Relaxed point defects in Ga2O3 (C2/m)

Each is one defect in a periodic cell, named by the atoms that it adds and removes. Nearby atoms may have rearranged, and its site needn't be the most stable one. Unless it was free, the lattice is the bulk crystal's, which may come from another functional.

Ca in place of one Ga atom (CaGa31O48, charge -1), loosely relaxed in r2SCAN:
80
Lattice="7.5162 1.5195 -5.6376 -6.1277 7.5977 -0.0024 4.7393 7.5977 5.6424" pbc="T T T"
O 3.406 6.044 -5.294
Ga 5.312 3.018 -4.602
Ga 5.317 6.039 -4.585
O 7.215 3.053 -4.26
O 1.078 7.576 -4.26
Ga 8.238 4.556 -3.969
Ga 2.1 6.072 -3.979
Ga 2.059 9.111 -4.006
O 4.961 1.506 -3.446
O 4.947 4.502 -3.434
O 4.801 7.329 -3.305
O 2.533 3.045 -2.228
O 2.5 6.071 -2.196
O 8.745 7.574 -2.162
O 2.558 9.106 -2.229
O 2.538 12.167 -2.19
Ga 5.444 4.548 -1.672
Ga -0.712 6.062 -1.668
Ga -0.712 9.135 -1.669
Ga 5.424 7.549 -1.633
Ga 5.427 10.678 -1.641
O 6.41 9.114 -1.459
O 0.292 4.549 -1.382
O 0.264 7.6 -1.358
O 0.322 10.633 -1.384
O 6.444 6.054 -1.318
O 6.442 12.175 -1.338
Ga 2.2 4.551 -1.055
Ga 2.188 7.596 -1.051
Ga 8.331 9.119 -1.065
Ga 2.225 10.633 -1.065
Ga 2.199 1.522 -1.05
Ga 8.338 6.068 -1.023
O 4.107 4.584 -0.37
O -2.061 5.903 -0.428
O 10.23 9.109 -0.351
O -2.064 9.288 -0.436
O 4.099 13.663 -0.351
O 4.089 7.607 -0.338
O 4.101 10.644 -0.334
O -4.27 7.596 0.229
O 2.013 3.072 0.331
O 2.072 6.061 0.332
O 8.167 7.603 0.35
O 2.075 9.146 0.324
O 8.154 10.612 0.347
O 2.041 12.154 0.365
Ga 3.94 6.097 1.03
Ga 3.937 9.124 1.042
Ga -2.205 10.67 1.028
Ga 3.926 15.187 1.039
Ca -2.19 7.596 1.133
Ga 3.92 12.155 1.054
O 5.843 9.111 1.338
O -0.276 4.566 1.407
O 5.841 6.094 1.377
O -0.044 7.597 1.438
O -0.281 10.625 1.38
O 5.822 12.155 1.375
Ga 0.805 6.042 1.691
Ga 6.85 7.603 1.668
Ga 0.804 9.153 1.682
Ga 6.819 10.64 1.65
Ga 0.692 12.159 1.654
O 3.565 4.605 2.188
O 3.553 7.611 2.2
O 3.554 10.635 2.206
O 3.556 13.675 2.197
O -2.717 9.384 2.324
O 1.153 12.146 3.42
O 1.207 15.195 3.422
O 1.224 9.144 3.469
Ga 4.044 7.592 3.975
Ga 4.026 10.639 3.983
Ga -2.098 12.147 3.958
O 5.028 9.124 4.214
O -1.101 13.662 4.226
Ga 0.822 10.651 4.608
Ga 0.813 13.67 4.593
O 2.709 10.608 5.301

Ca in place of one Ga atom (CaGa31O48, charge +1), loosely relaxed in r2SCAN:
80
Lattice="7.5162 1.5195 -5.6376 -6.1277 7.5977 -0.0024 4.7393 7.5977 5.6424" pbc="T T T"
Ga 5.364 5.938 -4.749
Ga 5.335 2.989 -4.649
O 7.321 2.971 -4.309
O 1.022 7.602 -4.238
O 3.53 8.01 -4.2
Ga 8.264 4.537 -3.981
Ga 2.183 6.166 -4.022
Ga 1.936 9.056 -3.661
O 4.941 1.52 -3.466
O 4.996 4.514 -3.501
O 4.718 7.447 -3.438
O 2.577 3.224 -2.355
O 2.531 6.192 -2.2
O 8.727 7.573 -2.164
O 2.516 12.184 -2.195
O 2.566 9.155 -2.001
Ga 5.416 4.585 -1.715
Ga -0.682 6.082 -1.729
Ga -0.71 9.19 -1.707
Ga 5.325 10.699 -1.73
Ga 5.352 7.646 -1.574
O 6.374 6.144 -1.455
O 6.354 9.158 -1.497
O 0.324 4.595 -1.393
O 0.314 10.68 -1.418
O 6.417 12.143 -1.428
Ga 2.248 1.759 -1.284
O 0.218 7.644 -1.314
Ga 2.227 4.665 -1.085
Ga 8.307 9.098 -1.078
Ga 8.305 6.089 -1.045
Ga 2.204 10.703 -0.962
Ga 2.141 7.628 -0.911
O -2.075 5.864 -0.495
O -2.125 9.366 -0.534
O 4.113 4.64 -0.376
O 10.244 9.096 -0.363
O 4.083 13.689 -0.364
O 4.072 7.641 -0.278
O 4.108 10.685 -0.316
O 8.188 13.488 0.245
O 2.005 3.122 0.271
O 8.126 7.615 0.348
O 8.166 10.585 0.296
O 2.017 12.192 0.338
O 2.069 6.093 0.364
O 2.064 9.179 0.429
Ca -2.119 7.681 0.897
Ga -2.257 10.727 1.024
Ga 3.943 12.201 1.04
Ga 3.893 15.193 0.997
Ga 3.953 6.133 1.069
Ga 3.944 9.159 1.093
O -0.341 10.585 1.314
O 5.844 12.269 1.33
O -0.296 4.549 1.381
O 5.861 6.107 1.401
O 5.868 9.138 1.401
O -0.096 7.565 1.458
Ga 6.797 10.726 1.53
Ga 0.635 12.116 1.573
Ga 0.78 6.025 1.702
Ga 6.862 7.617 1.721
Ga 0.743 9.129 1.705
O 3.583 4.641 2.213
O -2.813 9.336 2.211
O 3.624 10.685 2.212
O 3.49 13.706 2.181
O 3.624 7.629 2.257
O 1.178 12.009 3.309
O 1.236 9.084 3.448
O 1.144 15.193 3.563
Ga 4.107 7.594 4.021
Ga 4.1 10.654 3.966
Ga -2.078 12.16 3.989
O 5.113 9.13 4.278
Ga 0.874 13.452 4.435
O -1.022 13.66 4.354
Ga 0.803 10.546 4.552
O 2.766 10.535 5.245

Ca in place of one Ga atom (CaGa31O48, charge +3), loosely relaxed in r2SCAN:
80
Lattice="7.5162 1.5195 -5.6376 -6.1277 7.5977 -0.0024 4.7393 7.5977 5.6424" pbc="T T T"
O 3.437 6.111 -5.285
Ga 5.363 3.064 -4.611
Ga 5.284 6.112 -4.594
O 7.235 3.035 -4.262
Ga 8.113 4.622 -4.007
O 1.126 7.628 -4.025
Ga 2.252 5.982 -3.909
O 4.876 1.54 -3.462
Ca 2.957 9.58 -3.479
O 4.895 4.593 -3.439
O 4.826 7.72 -3.437
O 1.179 8.318 -2.876
O 2.596 3.001 -2.206
O 8.758 7.619 -2.182
O 2.543 12.109 -2.213
O 2.526 6.061 -2.117
Ga 5.4 4.584 -1.673
Ga -0.701 5.991 -1.662
Ga 5.453 7.614 -1.695
Ga -0.733 9.179 -1.729
Ga 5.501 10.659 -1.659
O 0.315 4.508 -1.38
O 6.429 6.09 -1.403
O 6.47 9.122 -1.428
O 0.331 10.655 -1.436
O 6.466 12.169 -1.364
O 0.26 7.584 -1.247
Ga 2.212 1.47 -1.095
Ga 8.336 6.124 -1.063
Ga 8.356 9.162 -1.053
Ga 2.209 4.453 -1.021
Ga 2.179 7.413 -0.802
Ga 2.095 10.861 -0.78
O 4.034 10.595 -0.473
O -1.979 6.047 -0.352
O 4.053 7.683 -0.444
O -1.972 9.169 -0.366
O 4.093 4.558 -0.337
O 10.227 9.098 -0.34
O 4.107 13.685 -0.318
O -3.956 7.61 0.195
O 2.007 9.132 0.216
O 8.116 7.598 0.31
O 8.194 10.652 0.328
O 2.026 3.02 0.395
O 2.049 6.008 0.446
O 2.041 12.27 0.451
Ga -2.082 7.596 0.868
Ga 3.968 9.133 0.999
Ga -2.193 10.639 1.035
Ga 3.784 15.252 0.998
Ga 3.93 6.028 1.122
Ga 3.992 12.216 1.074
O -0.214 7.615 1.277
O 5.844 9.149 1.314
O -0.264 10.658 1.349
O -0.355 4.637 1.42
O 5.803 6.093 1.359
O 5.885 12.161 1.382
Ga 6.796 7.613 1.624
Ga 0.709 6.084 1.73
Ga 0.737 9.158 1.656
Ga 6.888 10.622 1.656
Ga 0.663 12.196 1.734
O 3.571 10.66 2.137
O 3.585 4.522 2.245
O 3.577 7.618 2.169
O -2.524 9.08 2.193
O 3.672 13.751 2.208
O 1.218 15.183 3.35
O 1.234 9.138 3.407
O 1.208 12.194 3.467
Ga 4.019 10.608 3.937
Ga 4.033 7.591 3.974
Ga -2.071 12.153 4.009
O 5.03 9.109 4.249
O -1.114 13.679 4.366
Ga 0.854 10.652 4.597
Ga 0.815 13.727 4.576
O 2.721 10.657 5.281

Ca in place of one Ga atom (CaGa31O48, atomic moments summing to 0.9 μB), loosely relaxed in r2SCAN:
80
Lattice="7.5162 1.5195 -5.6376 -6.1277 7.5977 -0.0024 4.7393 7.5977 5.6424" pbc="T T T"
O 3.398 6.049 -5.295
Ga 5.301 3.014 -4.605
Ga 5.302 6.027 -4.598
O 7.202 3.058 -4.267
O 1.065 7.581 -4.254
Ga 8.22 4.564 -3.981
Ga 2.083 6.076 -3.989
Ga 2.043 9.116 -4.011
O 4.949 1.505 -3.441
O 4.941 4.501 -3.436
O 4.799 7.316 -3.291
O 2.534 3.049 -2.225
O 2.511 6.081 -2.205
O 8.735 7.579 -2.171
O 2.563 9.11 -2.236
O 2.544 12.164 -2.204
Ga 5.443 4.542 -1.674
Ga -0.721 6.061 -1.664
Ga -0.719 9.136 -1.667
Ga 5.43 7.543 -1.611
Ga 5.432 10.68 -1.621
O 6.411 9.111 -1.491
O 0.295 4.554 -1.376
O 0.324 10.629 -1.383
O 6.449 6.046 -1.32
O 0.267 7.599 -1.347
O 6.441 12.181 -1.337
Ga 2.205 4.555 -1.054
Ga 8.33 9.12 -1.06
Ga 2.227 10.635 -1.063
Ga 2.196 1.524 -1.046
Ga 8.343 6.07 -1.024
Ga 2.197 7.605 -1.048
O 4.107 4.592 -0.373
O -2.066 5.908 -0.418
O 10.223 9.111 -0.352
O -2.064 9.287 -0.424
O 4.095 13.665 -0.353
O 4.089 7.61 -0.335
O 4.099 10.646 -0.333
O -4.274 7.6 0.234
O 2.01 3.075 0.334
O 2.07 6.066 0.324
O 8.163 7.605 0.346
O 2.076 9.149 0.319
O 8.148 10.616 0.343
O 2.04 12.155 0.358
Ga 3.938 6.106 1.032
Ga 3.937 9.129 1.046
Ga -2.209 10.69 1.019
Ga 3.918 15.188 1.038
Ca -2.209 7.597 1.145
Ga 3.914 12.158 1.053
O 5.844 9.116 1.327
O -0.293 4.577 1.399
O 5.84 6.1 1.371
O -0.044 7.604 1.388
O -0.286 10.632 1.374
O 5.815 12.156 1.378
Ga 0.692 12.166 1.649
Ga 0.807 6.042 1.683
Ga 6.849 7.61 1.669
Ga 0.808 9.166 1.674
Ga 6.819 10.643 1.652
O 3.562 4.613 2.187
O 3.547 7.616 2.202
O 3.546 10.639 2.208
O 3.546 13.676 2.202
O -2.712 9.401 2.334
O 1.153 12.15 3.418
O 1.206 15.198 3.426
O 1.211 9.141 3.459
Ga 4.041 7.596 3.976
Ga 4.026 10.642 3.982
Ga -2.1 12.154 3.958
O 5.029 9.127 4.215
O -1.103 13.667 4.232
Ga 0.82 10.65 4.605
Ga 0.806 13.673 4.595
O 2.703 10.607 5.295

Ca in place of one Ga atom (CaGa31O48, charge +2, atomic moments summing to 0.9 μB), loosely relaxed in r2SCAN:
80
Lattice="7.5162 1.5195 -5.6376 -6.1277 7.5977 -0.0024 4.7393 7.5977 5.6424" pbc="T T T"
O 3.414 6.101 -5.284
Ga 5.379 3.071 -4.598
Ga 5.271 6.111 -4.589
O 7.212 3.105 -4.264
Ga 8.102 4.645 -4.014
O 1.21 7.704 -4.021
Ga 2.197 6.02 -3.92
O 4.894 1.536 -3.455
Ca 2.857 9.584 -3.544
O 4.891 4.603 -3.434
O 4.82 7.714 -3.438
O 1.249 8.311 -2.73
O 2.597 3.004 -2.217
O 8.768 7.618 -2.184
O 2.543 12.129 -2.205
O 2.522 6.03 -2.132
Ga 5.405 4.576 -1.678
Ga 5.447 7.607 -1.699
Ga -0.671 9.129 -1.725
Ga 5.493 10.644 -1.671
Ga -0.716 5.971 -1.65
O 0.308 4.489 -1.377
O 6.431 6.089 -1.39
O 6.466 9.113 -1.418
O 0.335 10.652 -1.409
O 6.46 12.156 -1.386
Ga 2.228 1.469 -1.103
Ga 8.346 6.131 -1.056
O 0.19 7.525 -1.084
Ga 2.206 4.453 -1.025
Ga 8.37 9.156 -1.047
Ga 2.144 7.407 -0.866
Ga 2.099 10.869 -0.787
O 4.036 10.601 -0.468
O 4.037 7.659 -0.447
O -1.961 9.179 -0.379
O 4.097 4.563 -0.346
O -2.004 6.023 -0.35
O 10.243 9.104 -0.344
O 4.12 13.689 -0.316
O -3.942 7.615 0.163
O 2.006 9.131 0.212
O 8.155 7.601 0.317
O 8.201 10.646 0.333
O 2.028 3.025 0.388
O 2.045 6.01 0.426
O 2.044 12.272 0.448
Ga -2.096 7.6 0.875
Ga 3.956 9.122 0.997
Ga -2.197 10.635 1.027
Ga 3.857 15.256 1.02
Ga 3.927 6.038 1.087
Ga 3.987 12.211 1.08
O 5.841 9.146 1.291
O -0.265 10.658 1.348
O -0.358 4.664 1.421
O 5.805 6.105 1.353
O -0.251 7.627 1.384
O 5.88 12.158 1.362
Ga 6.814 7.623 1.608
Ga 6.882 10.623 1.65
Ga 0.716 6.103 1.725
Ga 0.74 9.159 1.66
Ga 0.652 12.203 1.728
O 3.562 10.651 2.14
O 3.595 4.525 2.229
O 3.561 7.609 2.164
O -2.571 9.075 2.188
O 3.702 13.747 2.216
O 1.233 15.176 3.33
O 1.238 9.142 3.413
O 1.199 12.192 3.46
Ga 4.02 10.586 3.943
Ga 4.048 7.59 3.969
Ga -2.071 12.149 3.998
O 5.057 9.1 4.18
O -1.109 13.671 4.349
Ga 0.849 10.651 4.602
Ga 0.818 13.73 4.577
O 2.71 10.666 5.271
